Relaxed structures from a DFT study of interstitial H in amorphous In-Zn oxide (In:Zn = 1:5)

They can include metastable forms and reference structures, such as a clean host or a free molecule. Learned potentials proposed many of the starting structures, and made any amorphous part.

A periodic cell (HIn12O78Zn60, charge +1), relaxed in HSE06:
151
Lattice="12.3083 0 0 0 12.3083 0 0 0 12.3083" pbc="T T T"
Zn 9.731 8.477 0.025
O 1.591 9.709 0.037
O 0.415 0.25 0.124
O 2.875 4.941 0.086
Zn 7.519 6.207 0.199
Zn 8.291 11.208 0.22
O 9.57 5.565 0.409
Zn 9.323 1.966 0.747
O 0.358 6.904 0.946
Zn 6.083 2.329 0.961
Zn 11.159 11.693 0.959
O 2.962 1.463 1.122
O 3.22 8.037 1.075
Zn 3.155 9.998 1.292
O 4.941 3.828 1.377
O 4.802 10.956 1.371
Zn 3.043 3.392 1.465
In 2.3 6.186 1.639
In 0.514 8.846 1.599
O 7.852 2.73 1.749
Zn 5.062 7.595 1.732
Zn 1.327 0.543 1.799
Zn 8.565 4.464 1.879
In 11.046 6.005 1.9
O 9.867 7.913 1.908
O 10.326 0.847 2.021
O 8.272 10.833 2.13
O 7.314 5.885 2.343
O 11.702 10.357 2.322
O 5.936 0.973 2.437
O 1.765 4.369 2.484
Zn 6.393 10.648 2.492
In 4.09 0.294 2.645
O 2.422 11.302 2.611
O 10.31 4.151 2.725
O 6.268 8.639 2.826
Zn 5.561 4.923 2.859
Zn 7.982 7.623 2.89
Zn 9.812 9.638 2.897
O 4.134 6.293 2.957
Zn 11.179 2.297 3.077
Zn 9.062 12.278 3.191
O 1.518 8.341 3.366
O 0.413 1.016 3.458
Zn 6.979 2.222 3.478
O 12.01 5.902 3.809
Zn 11.981 11.484 3.964
Zn 2.21 10.066 4.133
O 5.828 3.568 4.292
Zn 1.375 4.638 4.287
Zn 3.19 7.259 4.312
O 10.149 11.045 4.331
O 8.189 1.091 4.464
O 8.774 8.502 4.488
O 5.813 11.075 4.456
Zn 10.624 4.742 4.583
Zn 5.671 9.087 4.604
Zn 0.441 7.401 4.721
O 3.617 0.887 4.772
O 3.669 9.047 4.893
O 10.912 2.805 4.993
In 1.58 1.056 5.246
O 1.159 11.248 5.282
O 2.037 6.149 5.408
Zn 4.67 2.43 5.527
O 1.581 3.157 5.5
Zn 7.182 12.107 5.458
Zn 9.284 2.098 5.677
Zn 8.417 7.22 5.818
O 11.832 8.674 5.815
Zn 4.583 11.787 5.808
Zn 6.392 4.386 5.945
In 9.877 9.76 5.938
O 9.996 5.909 5.964
Zn 12.226 2.945 6.433
O 5.84 1.061 6.502
O 7.993 3.372 6.499
O 5.809 8.547 6.452
O 7.232 5.967 6.628
O 8.104 10.871 6.63
O 4.572 3.968 6.804
Zn 3.823 8.867 6.825
Zn 0.584 10.061 6.818
Zn 2.953 5.155 6.868
Zn 11.071 7.276 6.96
O 11.184 10.997 7.214
O 0.853 1.277 7.334
O 9.368 8.175 7.407
O 9.255 1.281 7.452
In 9.035 4.845 7.464
Zn 5.856 6.965 7.528
Zn 6.616 9.948 7.477
O 4.653 10.929 7.616
Zn 7.327 1.855 7.709
O 11.018 3.861 7.668
O 3.693 6.924 7.683
O 2.201 9.445 7.806
Zn 9.448 11.743 7.795
O 0.074 6.887 8.241
Zn 5.031 0.444 8.337
Zn 1.857 7.606 8.349
O 1.846 4.311 8.363
Zn 12.252 12.202 8.449
Zn 1.978 2.343 8.528
Zn 0.018 4.981 8.473
Zn 10.462 2.278 8.57
Zn 4.781 3.529 8.732
O 3.813 1.783 9.018
O 6.792 0.38 9.133
O 6.707 3.177 9.149
O 7.242 9.247 9.163
Zn 3.405 10.32 9.201
O 9.006 5.645 9.384
O 6.211 6.735 9.401
In 8.842 7.809 9.42
H 8.312 3.161 9.602
Zn 4.198 6.709 9.611
O 9.447 11.26 9.643
O 0.384 10.809 9.703
O 11.431 1.158 9.764
Zn 6.995 5.043 9.91
Zn 7.53 11.06 9.854
O 9.192 2.921 9.964
O 4.156 4.803 10.083
O 4.147 8.74 10.217
O 1.897 6.976 10.291
Zn 12.181 7.074 10.332
Zn 10.977 10.209 10.32
In 2.017 4.744 10.546
O 12.088 5.08 10.468
O 10.691 8.242 10.514
Zn 9.769 0.649 10.563
Zn 6.903 1.713 10.59
O 1.7 2.559 10.65
O 3.351 11.64 10.766
In 6.171 8.483 10.901
In 10.16 4.47 11.081
In 3.36 1.438 11.167
Zn 1.357 11.282 11.25
Zn 12.304 1.921 11.418
O 8.128 7.813 11.448
Zn 2.712 8.269 11.499
O 6.686 10.509 11.558
O 5.357 1.312 11.718
O 6.931 4.506 11.72
O 8.326 0.778 11.782
Zn 5.158 11.618 11.89
Zn 4.97 4.981 12.012
O 10.828 2.838 12.195
O 10.118 10.462 12.181
O 5.607 6.969 12.301

A periodic cell (HIn12O78Zn60, charge +1), relaxed in r2SCAN:
151
Lattice="12.3083 0 0 0 12.3083 0 0 0 12.3083" pbc="T T T"
Zn 9.739 8.458 0.022
O 1.558 9.704 0.024
O 0.428 0.197 0.124
O 11.024 2.789 0.135
O 2.886 4.952 0.07
Zn 7.517 6.214 0.155
Zn 8.316 11.19 0.231
O 9.572 5.543 0.395
Zn 9.357 1.942 0.744
Zn 6.095 2.313 0.9
O 0.343 6.882 0.912
Zn 11.157 11.678 0.962
O 2.971 1.457 1.094
O 3.208 8.036 1.06
O 4.954 3.816 1.325
Zn 3.125 9.989 1.293
Zn 3.054 3.385 1.444
O 4.788 10.928 1.351
In 2.286 6.186 1.645
In 0.471 8.832 1.588
O 7.858 2.726 1.691
Zn 5.044 7.603 1.73
Zn 1.332 0.547 1.789
Zn 8.546 4.465 1.876
In 11.032 6 1.917
O 9.866 7.906 1.911
O 10.309 0.804 2.035
O 8.271 10.807 2.135
O 7.299 5.888 2.303
O 11.68 10.351 2.342
O 5.967 0.945 2.381
O 1.769 4.344 2.476
Zn 6.385 10.645 2.467
In 4.101 0.284 2.635
O 2.409 11.299 2.603
O 10.278 4.141 2.738
Zn 5.549 4.917 2.812
O 6.261 8.634 2.816
Zn 7.972 7.614 2.879
Zn 9.799 9.631 2.914
Zn 11.179 2.302 3.023
O 4.13 6.287 2.956
Zn 9.029 12.268 3.201
O 0.408 1.029 3.432
Zn 6.976 2.216 3.433
O 1.505 8.319 3.356
O 12.013 5.886 3.818
Zn 11.961 11.504 3.959
Zn 2.188 10.057 4.12
O 5.807 3.551 4.239
Zn 1.344 4.626 4.275
Zn 3.188 7.252 4.32
O 10.133 11.06 4.342
O 5.796 11.077 4.429
O 8.169 1.101 4.462
O 8.739 8.524 4.475
Zn 10.608 4.719 4.589
Zn 5.679 9.081 4.597
O 3.618 0.897 4.747
Zn 0.425 7.402 4.73
O 3.666 9.05 4.87
O 10.92 2.783 4.972
In 1.573 1.071 5.231
O 1.147 11.252 5.266
O 2.011 6.152 5.401
Zn 7.16 12.105 5.447
Zn 4.663 2.43 5.516
O 1.57 3.182 5.522
Zn 9.291 2.092 5.67
Zn 8.33 7.258 5.808
O 11.825 8.687 5.815
Zn 4.561 11.786 5.788
Zn 6.375 4.382 5.88
O 9.943 5.937 5.899
In 9.858 9.772 5.95
Zn 12.196 2.917 6.448
O 7.964 3.369 6.443
O 5.815 8.542 6.448
O 5.823 1.055 6.48
O 7.17 5.972 6.604
O 8.084 10.889 6.639
O 4.556 3.985 6.769
Zn 2.906 5.112 6.825
Zn 3.828 8.943 6.807
Zn 0.564 10.097 6.816
Zn 11.032 7.262 6.918
O 11.168 11.024 7.21
O 0.838 1.272 7.32
In 9.004 4.857 7.408
Zn 5.71 6.877 7.436
O 9.336 8.174 7.386
O 9.256 1.321 7.474
Zn 6.604 9.953 7.49
O 10.982 3.862 7.647
O 3.674 6.94 7.629
O 4.627 10.913 7.582
Zn 7.321 1.836 7.675
O 2.182 9.462 7.782
Zn 9.432 11.778 7.8
O 0.038 6.88 8.208
Zn 1.8 7.619 8.243
Zn 5.02 0.447 8.321
O 1.824 4.304 8.335
Zn 12.302 4.972 8.434
Zn 12.227 12.229 8.445
Zn 1.959 2.332 8.512
Zn 10.346 2.376 8.681
Zn 4.764 3.563 8.715
O 3.793 1.782 8.982
O 6.787 0.253 9.075
O 6.582 2.992 9.097
O 7.21 9.206 9.168
Zn 3.371 10.342 9.186
O 9.006 5.646 9.322
O 6.129 6.803 9.39
In 8.824 7.775 9.413
Zn 4.033 6.808 9.593
O 9.469 11.269 9.646
O 0.382 10.816 9.678
O 11.444 1.199 9.766
H 6.228 5.938 9.819
Zn 7.569 10.999 9.855
Zn 7.716 4.238 10.045
O 4.139 4.884 10.015
O 9.223 2.958 10.167
O 1.905 7.011 10.228
O 4.124 8.778 10.213
Zn 12.188 7.096 10.303
Zn 10.988 10.205 10.32
Zn 6.967 1.582 10.518
In 2.024 4.739 10.521
O 12.156 5.099 10.451
O 10.69 8.235 10.506
Zn 9.793 0.671 10.571
O 1.704 2.555 10.63
O 3.352 11.629 10.753
In 6.141 8.533 10.958
In 3.383 1.441 11.14
In 10.381 4.349 11.228
Zn 1.369 11.273 11.224
Zn 0.047 1.862 11.433
O 8.12 7.823 11.454
Zn 2.678 8.29 11.492
O 6.844 4.593 11.646
O 6.702 10.523 11.576
O 5.394 1.285 11.673
O 8.349 0.745 11.795
Zn 5.152 11.611 11.881
Zn 4.934 5.007 11.95
O 10.136 10.432 12.181
O 5.586 6.986 12.298

A periodic cell (HIn12O78Zn60, charge +1), relaxed in HSE06:
151
Lattice="12.3083 0 0 0 12.3083 0 0 0 12.3083" pbc="T T T"
Zn 9.732 8.458 0.01
O 1.57 9.702 0.029
O 0.43 0.178 0.133
O 2.868 4.953 0.057
O 11.054 2.746 0.178
Zn 7.502 6.233 0.151
Zn 8.312 11.185 0.234
O 9.602 5.546 0.399
Zn 9.348 1.918 0.749
Zn 6.077 2.318 0.914
O 0.341 6.89 0.956
Zn 11.161 11.66 0.971
O 2.977 1.455 1.095
O 3.183 8.033 1.077
O 4.945 3.83 1.309
Zn 3.14 9.998 1.284
Zn 3.051 3.385 1.431
O 4.796 10.941 1.353
In 2.286 6.17 1.631
In 0.518 8.834 1.602
O 7.856 2.733 1.681
Zn 5.032 7.598 1.731
Zn 1.342 0.543 1.788
Zn 8.548 4.473 1.863
In 11.02 6.029 1.943
O 9.843 7.902 1.901
O 10.305 0.789 2.042
O 8.264 10.805 2.136
O 7.293 5.894 2.285
O 11.69 10.326 2.337
O 5.944 0.967 2.394
O 1.783 4.35 2.476
Zn 6.382 10.629 2.479
In 4.099 0.289 2.631
O 2.427 11.299 2.605
O 10.274 4.165 2.736
Zn 5.543 4.913 2.807
O 6.243 8.63 2.828
O 4.119 6.283 2.946
Zn 7.958 7.621 2.877
Zn 9.803 9.62 2.913
Zn 11.173 2.304 3.013
Zn 9.036 12.25 3.213
O 0.409 1.024 3.428
Zn 6.989 2.216 3.431
O 1.507 8.336 3.377
O 12.01 5.889 3.823
Zn 11.967 11.5 3.946
Zn 2.199 10.066 4.127
O 5.812 3.551 4.235
Zn 1.356 4.625 4.274
Zn 3.179 7.256 4.305
O 10.145 11.043 4.339
O 5.793 11.082 4.434
O 8.174 1.095 4.463
O 8.746 8.521 4.471
Zn 10.614 4.719 4.589
Zn 5.664 9.091 4.608
O 3.607 0.898 4.743
Zn 0.432 7.397 4.733
O 3.663 9.046 4.879
O 10.905 2.781 4.964
In 1.569 1.07 5.219
O 1.15 11.261 5.261
O 2.022 6.146 5.398
Zn 7.155 12.11 5.449
Zn 4.664 2.431 5.505
O 1.55 3.163 5.506
Zn 9.286 2.088 5.683
Zn 8.35 7.263 5.816
O 11.821 8.678 5.82
Zn 4.558 11.796 5.786
Zn 6.371 4.378 5.881
O 9.951 5.942 5.902
In 9.862 9.773 5.945
Zn 12.182 2.894 6.442
O 7.966 3.374 6.445
O 5.822 1.057 6.48
O 5.808 8.547 6.457
O 7.16 5.979 6.571
O 8.089 10.889 6.629
O 4.559 3.977 6.775
Zn 2.915 5.118 6.836
Zn 3.82 8.93 6.812
Zn 0.559 10.097 6.8
Zn 11.026 7.274 6.935
O 11.164 11.03 7.199
O 0.847 1.268 7.313
In 9 4.864 7.382
Zn 5.724 6.883 7.439
O 9.339 8.198 7.385
O 9.255 1.333 7.497
Zn 6.612 9.95 7.483
O 10.977 3.86 7.639
O 3.67 6.939 7.632
O 4.614 10.922 7.581
Zn 7.32 1.846 7.683
O 2.174 9.457 7.782
Zn 9.429 11.783 7.787
O 0.035 6.865 8.213
Zn 5.029 0.445 8.317
O 1.818 4.298 8.338
Zn 1.794 7.621 8.256
Zn 12.295 4.957 8.443
Zn 12.214 12.238 8.443
Zn 1.974 2.33 8.502
Zn 10.327 2.404 8.711
Zn 4.785 3.556 8.725
O 3.803 1.78 8.987
O 6.788 0.25 9.079
O 6.608 2.998 9.114
O 7.21 9.204 9.165
Zn 3.375 10.34 9.181
O 8.954 5.687 9.25
O 6.097 6.808 9.395
In 8.819 7.785 9.404
Zn 4.025 6.803 9.591
O 9.468 11.245 9.626
O 0.374 10.828 9.679
O 11.433 1.205 9.769
H 6.228 5.96 9.837
Zn 7.569 10.995 9.857
Zn 7.749 4.268 10.048
O 4.128 4.874 10.014
O 9.261 3.022 10.209
O 1.906 7.005 10.232
O 4.121 8.784 10.221
Zn 12.179 7.076 10.289
Zn 10.987 10.186 10.305
Zn 6.96 1.58 10.518
In 2.029 4.727 10.511
O 12.165 5.082 10.463
O 10.682 8.224 10.493
Zn 9.805 0.619 10.564
O 1.72 2.545 10.638
O 3.349 11.638 10.753
In 6.14 8.537 10.943
In 3.39 1.434 11.13
Zn 1.368 11.262 11.223
In 10.444 4.316 11.309
Zn 0.061 1.833 11.432
O 8.112 7.827 11.437
Zn 2.684 8.28 11.498
O 6.84 4.632 11.624
O 6.699 10.518 11.57
O 5.388 1.289 11.675
O 8.361 0.74 11.776
Zn 4.933 5.018 11.94
Zn 5.158 11.616 11.882
O 10.13 10.436 12.171
O 5.568 7.017 12.288

A periodic cell (HIn12O78Zn60, charge -1), relaxed in r2SCAN:
151
Lattice="12.3083 0 0 0 12.3083 0 0 0 12.3083" pbc="T T T"
O 10.898 2.863 0.014
O 1.582 9.73 0.011
O 0.393 0.272 0.139
O 2.938 4.885 0.07
O 5.665 7.039 0.065
Zn 9.783 8.338 0.085
Zn 7.542 6.22 0.215
Zn 5.926 12.247 0.24
O 9.601 5.594 0.432
Zn 8.388 11.212 0.558
Zn 6.285 2.806 0.683
Zn 9.38 1.954 0.84
O 0.677 6.674 0.783
Zn 11.206 11.665 1.018
O 3.028 1.431 1.088
O 3.272 8.112 1.055
Zn 3.205 10.132 1.15
H 7.711 9.149 1.302
Zn 3.143 3.327 1.446
O 4.976 4.008 1.394
O 4.896 11.013 1.404
In 0.505 8.701 1.521
O 8.497 8.695 1.63
O 7.933 2.889 1.735
In 2.507 6.157 1.672
Zn 1.388 0.509 1.778
In 11.369 5.8 1.78
Zn 5.065 7.756 1.764
O 10.856 7.888 1.786
Zn 8.692 4.595 2
O 10.251 0.74 2.13
O 5.909 1.119 2.08
O 11.903 10.396 2.343
O 7.317 5.886 2.448
Zn 6.585 10.786 2.523
O 1.97 4.34 2.566
O 2.481 11.325 2.6
In 4.184 0.272 2.747
O 10.433 4.096 2.723
Zn 5.571 4.973 2.941
Zn 10.089 9.319 2.901
O 4.226 6.42 3.043
O 6.141 8.825 2.955
Zn 8.797 12.011 2.991
Zn 11.154 2.216 3.105
Zn 7.712 7.631 3.113
Zn 6.958 2.2 3.316
O 0.417 1.022 3.421
O 1.516 8.28 3.353
O 12.103 5.813 3.833
Zn 11.868 11.534 3.929
Zn 2.063 10.08 4.045
O 5.806 3.502 4.25
O 10.031 10.902 4.155
O 8.146 1.027 4.321
Zn 1.411 4.619 4.33
Zn 3.148 7.332 4.352
O 5.651 11.294 4.389
O 8.918 8.364 4.457
Zn 10.686 4.706 4.601
Zn 0.397 7.393 4.713
Zn 5.468 9.304 4.662
O 3.575 0.944 4.796
O 10.905 2.756 5.019
O 3.525 9.151 4.963
In 1.515 1.062 5.257
O 1.058 11.262 5.263
O 2.026 6.185 5.439
Zn 4.607 2.481 5.531
Zn 7.114 12.19 5.461
Zn 9.234 2.026 5.558
O 1.506 3.158 5.566
Zn 8.461 7.134 5.801
O 11.798 8.678 5.813
Zn 6.354 4.386 5.895
In 9.803 9.782 5.917
Zn 4.505 11.886 5.912
O 10.021 5.846 5.998
O 7.993 3.38 6.322
O 5.815 1.125 6.509
Zn 12.157 2.888 6.524
O 5.746 8.668 6.477
O 7.187 5.974 6.586
O 8.023 10.904 6.597
O 4.502 4.05 6.722
Zn 0.515 10.105 6.83
Zn 2.889 5.208 6.901
Zn 3.75 8.912 6.876
Zn 11.044 7.278 6.97
O 11.082 11.048 7.147
O 0.823 1.246 7.379
O 9.211 1.296 7.379
O 9.313 8.172 7.39
In 8.983 4.757 7.478
Zn 5.853 7.029 7.482
Zn 6.551 10.044 7.575
Zn 7.316 1.958 7.662
O 10.953 3.799 7.748
O 3.675 6.988 7.682
O 4.633 11.024 7.673
O 2.132 9.488 7.842
Zn 9.344 11.765 7.837
O 0.041 6.862 8.242
Zn 5.074 0.533 8.426
O 1.808 4.314 8.377
Zn 1.801 7.637 8.373
Zn 12.265 4.954 8.5
Zn 12.154 12.211 8.486
Zn 1.926 2.32 8.599
Zn 10.263 2.264 8.677
Zn 4.691 3.636 8.674
O 6.61 3.396 8.884
O 3.815 1.866 8.996
O 6.851 0.527 9.157
O 7.233 9.425 9.249
Zn 3.341 10.399 9.225
O 9.01 5.611 9.38
O 6.298 6.83 9.355
In 8.76 7.808 9.403
Zn 4.256 6.831 9.588
O 0.215 10.756 9.68
O 9.425 11.387 9.698
O 11.426 1.208 9.8
Zn 7.023 5.067 9.835
O 4.143 4.947 10.031
Zn 7.518 11.241 10.045
O 9.03 2.751 10.139
O 4.153 8.777 10.222
O 1.841 7.011 10.287
Zn 7.131 2.104 10.413
Zn 12.129 7.056 10.364
Zn 10.841 10.223 10.41
O 12.029 5.059 10.489
O 10.651 8.234 10.517
In 1.993 4.777 10.559
O 3.067 11.725 10.601
Zn 9.735 0.767 10.693
O 1.741 2.571 10.675
In 6.183 8.629 10.981
In 10.065 4.366 11.08
In 3.454 1.387 11.167
Zn 1.231 11.295 11.193
Zn 0.03 1.955 11.435
O 8.117 7.77 11.396
Zn 2.683 8.285 11.49
O 5.529 1.597 11.574
O 6.877 4.516 11.683
O 6.795 10.611 11.75
O 8.329 0.714 11.996
Zn 4.926 5.12 11.968
O 10.105 10.441 12.292

A periodic cell (HIn12O78Zn60, charge -1), relaxed in HSE06:
151
Lattice="12.3083 0 0 0 12.3083 0 0 0 12.3083" pbc="T T T"
O 5.656 7.051 0.05
O 1.575 9.718 0.025
O 0.394 0.266 0.141
O 2.929 4.887 0.058
Zn 9.779 8.355 0.074
Zn 7.53 6.223 0.211
Zn 5.912 12.234 0.232
O 9.62 5.583 0.421
Zn 8.393 11.219 0.535
Zn 6.264 2.789 0.704
Zn 9.361 1.941 0.845
O 0.678 6.676 0.818
Zn 11.209 11.661 1.024
O 3.023 1.434 1.088
O 3.267 8.109 1.064
Zn 3.197 10.126 1.164
H 7.719 9.17 1.312
Zn 3.136 3.333 1.437
O 4.966 4.013 1.387
O 4.884 11.023 1.41
In 0.505 8.697 1.533
O 8.5 8.711 1.626
O 7.923 2.888 1.741
In 2.511 6.147 1.657
Zn 1.385 0.511 1.78
In 11.364 5.817 1.789
Zn 5.062 7.745 1.759
O 10.857 7.893 1.772
Zn 8.696 4.59 1.974
O 10.255 0.744 2.129
O 5.893 1.123 2.098
O 11.902 10.389 2.346
O 7.325 5.894 2.429
Zn 6.562 10.783 2.535
O 1.974 4.349 2.558
O 2.486 11.332 2.606
In 4.168 0.285 2.728
O 10.438 4.115 2.712
Zn 5.578 4.973 2.93
Zn 10.086 9.321 2.899
O 4.217 6.411 3.028
O 6.134 8.815 2.957
Zn 8.813 12.023 3.014
Zn 11.156 2.223 3.104
Zn 7.716 7.641 3.099
Zn 6.958 2.196 3.324
O 0.418 1.021 3.428
O 1.511 8.297 3.358
O 12.1 5.818 3.831
Zn 11.876 11.528 3.93
Zn 2.075 10.085 4.053
O 10.04 10.897 4.167
O 8.146 1.034 4.338
O 5.819 3.515 4.257
Zn 1.417 4.622 4.322
Zn 3.142 7.332 4.331
O 5.666 11.282 4.41
O 8.916 8.364 4.46
Zn 10.687 4.713 4.596
Zn 0.407 7.391 4.711
Zn 5.471 9.301 4.67
O 3.576 0.945 4.785
O 10.891 2.765 5.01
O 3.53 9.14 4.963
In 1.524 1.061 5.247
O 1.067 11.27 5.265
O 2.036 6.181 5.431
Zn 4.617 2.482 5.521
O 1.496 3.144 5.542
Zn 7.123 12.185 5.47
Zn 9.228 2.037 5.576
Zn 8.48 7.142 5.818
O 11.795 8.671 5.814
Zn 6.359 4.381 5.916
In 9.808 9.78 5.916
Zn 4.515 11.895 5.908
O 10.03 5.854 6.003
O 8.001 3.391 6.355
O 5.818 1.125 6.511
Zn 12.153 2.872 6.507
O 5.742 8.666 6.487
O 7.192 5.98 6.576
O 8.033 10.892 6.6
O 4.504 4.043 6.727
Zn 0.515 10.1 6.82
Zn 2.898 5.212 6.902
Zn 3.744 8.896 6.874
Zn 11.044 7.293 6.987
O 11.081 11.038 7.147
O 0.83 1.246 7.364
O 9.211 1.295 7.386
O 9.316 8.182 7.402
In 9 4.775 7.47
Zn 5.864 7.028 7.482
Zn 6.555 10.037 7.577
Zn 7.32 1.961 7.68
O 10.96 3.807 7.731
O 3.67 6.985 7.689
O 4.633 11.03 7.675
O 2.134 9.485 7.843
Zn 9.346 11.762 7.833
O 0.045 6.856 8.246
Zn 5.08 0.533 8.424
O 1.809 4.31 8.38
Zn 1.803 7.642 8.393
Zn 12.27 4.948 8.507
Zn 12.145 12.218 8.485
Zn 1.928 2.317 8.596
Zn 10.261 2.285 8.67
Zn 4.684 3.625 8.682
O 6.597 3.385 8.901
O 3.809 1.855 9.002
O 6.851 0.522 9.165
Zn 3.353 10.4 9.225
O 7.238 9.416 9.253
O 9.009 5.619 9.36
O 6.294 6.823 9.354
In 8.759 7.803 9.407
Zn 4.264 6.828 9.586
O 0.216 10.77 9.683
O 9.425 11.399 9.696
O 11.423 1.223 9.783
Zn 7.037 5.058 9.834
O 4.134 4.946 10.032
O 9.032 2.775 10.128
Zn 7.524 11.234 10.052
O 4.157 8.775 10.231
O 1.835 7.004 10.298
Zn 12.116 7.045 10.349
Zn 7.123 2.097 10.421
Zn 10.84 10.225 10.396
O 12.025 5.049 10.491
O 10.641 8.235 10.5
In 1.999 4.775 10.552
O 3.066 11.728 10.605
Zn 9.725 0.787 10.673
O 1.749 2.572 10.681
In 6.187 8.624 10.973
In 10.076 4.352 11.091
In 3.444 1.381 11.161
Zn 1.234 11.282 11.2
Zn 0.031 1.94 11.427
O 8.113 7.766 11.39
Zn 2.683 8.28 11.498
O 5.506 1.589 11.583
O 6.877 4.519 11.684
O 6.786 10.599 11.75
O 8.316 0.723 11.978
Zn 4.929 5.117 11.962
O 10.881 2.832 12.304
O 10.11 10.449 12.283

A periodic cell (HIn12O78Zn60, charge -1), relaxed in r2SCAN:
151
Lattice="12.3083 0 0 0 12.3083 0 0 0 12.3083" pbc="T T T"
O 1.556 9.76 0.023
H 9.919 11.739 0.024
O 2.795 5.056 0.109
O 10.708 9.474 0.055
Zn 6.529 0.156 0.235
O 0.456 0.335 0.207
Zn 7.4 6.346 0.233
Zn 8.803 10.127 0.243
O 9.669 5.687 0.345
Zn 6.299 3.031 0.438
Zn 9.323 2.002 0.719
O 0.268 6.877 0.921
O 3.211 8.063 1.032
Zn 11.183 11.868 1.057
O 3.095 1.497 1.18
Zn 3.157 10.06 1.167
O 4.906 4.005 1.339
O 4.88 10.854 1.287
Zn 3.034 3.454 1.449
In 0.172 8.927 1.364
O 7.839 2.905 1.622
In 2.214 6.319 1.712
Zn 1.447 0.561 1.85
Zn 4.994 7.682 1.782
Zn 8.615 4.594 1.924
O 6.24 0.689 2.143
O 10.219 0.96 2.123
In 11.149 5.922 2.087
O 8.41 10.562 2.132
O 9.928 7.726 2.184
O 7.282 5.928 2.296
Zn 6.474 10.524 2.353
O 11.683 10.517 2.385
O 1.757 4.429 2.517
In 4.284 0.192 2.566
O 2.495 11.316 2.588
O 10.257 4.162 2.847
Zn 5.539 4.955 2.894
O 6.285 8.592 2.88
O 4.136 6.336 2.998
Zn 8.018 7.599 2.988
Zn 9.92 9.508 3.036
Zn 8.998 12.15 3.135
Zn 6.974 2.151 3.219
Zn 11.158 2.281 3.166
O 1.335 8.283 3.226
O 0.419 1.014 3.469
O 12.005 5.783 4.034
Zn 2.111 9.98 3.967
Zn 11.923 11.523 4.052
O 5.865 3.475 4.18
O 8.136 1.056 4.365
Zn 1.353 4.577 4.352
Zn 3.212 7.227 4.399
O 10.093 11.024 4.399
O 5.791 11.113 4.396
O 8.701 8.44 4.628
Zn 5.659 9.135 4.619
O 3.678 0.892 4.66
Zn 0.412 7.413 4.744
Zn 10.559 4.673 4.791
O 3.611 9.052 4.838
O 10.905 2.728 5.052
In 1.641 0.99 5.235
O 1.163 11.186 5.254
O 2.042 6.136 5.432
Zn 4.668 2.426 5.476
O 1.559 3.082 5.538
Zn 7.176 12.104 5.453
Zn 9.267 1.954 5.651
Zn 4.582 11.812 5.789
Zn 6.419 4.31 5.874
Zn 8.399 7.085 5.918
O 11.752 8.63 5.861
In 9.77 9.75 6.021
O 9.916 5.767 6.213
O 8.025 3.31 6.4
O 5.826 1.069 6.469
Zn 12.215 2.747 6.505
O 5.749 8.637 6.486
O 7.112 5.9 6.633
O 4.535 3.977 6.685
O 8.028 10.907 6.715
Zn 3.784 8.959 6.793
Zn 0.522 10.042 6.801
Zn 2.95 5.149 6.872
Zn 10.961 7.251 7.065
O 11.136 10.992 7.236
O 0.898 1.152 7.398
O 9.254 8.194 7.445
O 9.258 1.191 7.455
Zn 5.793 6.966 7.47
Zn 7.319 1.88 7.641
Zn 6.499 10.048 7.574
O 4.588 11.006 7.604
O 11.052 3.646 7.745
In 9.001 4.553 7.745
O 3.717 6.947 7.673
O 2.16 9.443 7.772
Zn 9.406 11.68 7.971
O 0.151 6.748 8.079
Zn 1.87 7.583 8.29
Zn 5.048 0.503 8.361
O 1.913 4.241 8.361
Zn 0.054 4.849 8.364
Zn 12.226 12.11 8.522
Zn 1.975 2.247 8.62
Zn 4.665 3.626 8.673
Zn 10.369 2.109 8.766
O 6.566 3.385 8.903
O 3.85 1.845 9.015
O 6.837 0.504 9.104
Zn 3.256 10.412 9.186
O 7.08 9.485 9.316
O 6.324 6.899 9.374
In 8.536 7.852 9.417
O 8.916 5.758 9.458
Zn 4.29 6.892 9.619
O 9.067 3.17 9.694
O 0.311 10.648 9.714
Zn 6.967 5.087 9.815
O 9.488 11.051 9.801
O 11.425 1.027 9.909
Zn 7.535 11.289 10.015
O 4.151 4.985 10.055
Zn 12.152 6.97 10.134
O 1.83 7.024 10.245
O 10.56 7.948 10.226
O 4.102 8.833 10.237
Zn 7.269 2.134 10.3
O 12.105 4.997 10.375
Zn 11.025 9.855 10.381
In 2.012 4.76 10.531
O 3.018 11.76 10.541
O 1.786 2.551 10.715
Zn 9.907 0.322 10.911
In 10.121 4.454 10.98
In 6.077 8.824 11.104
In 3.528 1.356 11.204
Zn 1.225 11.349 11.235
Zn 0.044 1.991 11.448
Zn 2.612 8.303 11.472
O 5.551 1.631 11.602
O 8.089 8.041 11.637
O 8.233 1.079 11.654
O 6.828 4.667 11.688
O 7.04 10.681 11.827
Zn 4.791 5.241 11.998
O 10.838 2.896 12.201
Zn 9.972 7.64 12.241
O 5.559 7.129 12.304
